Relaxed crystal structures

MgCd4S5 (I-4), relaxed in r2SCAN:
{"group": "I-4", "cell": {"a": 9.22, "c": 5.833}, "sites": [["Cd", "8g", 0.1007, 0.2981, 0.5008], ["Mg", "2a", 0, 0, 0], ["S", "2c", 0, 0.5, 0.25], ["S", "8g", 0.0966, 0.8054, 0.7586]]}

BaCdS2 (Pnma), relaxed in HSEsol:
{"group": "Pnma", "cell": {"a": 7.279, "b": 4.145, "c": 13.94}, "sites": [["Ba", "4c", 0.1527, 0.25, 0.1396], ["Cd", "4c", 0.3298, 0.25, 0.8814], ["S", "4c", 0.0811, 0.25, 0.7388], ["S", "4c", 0.2586, 0.25, 0.471]]}
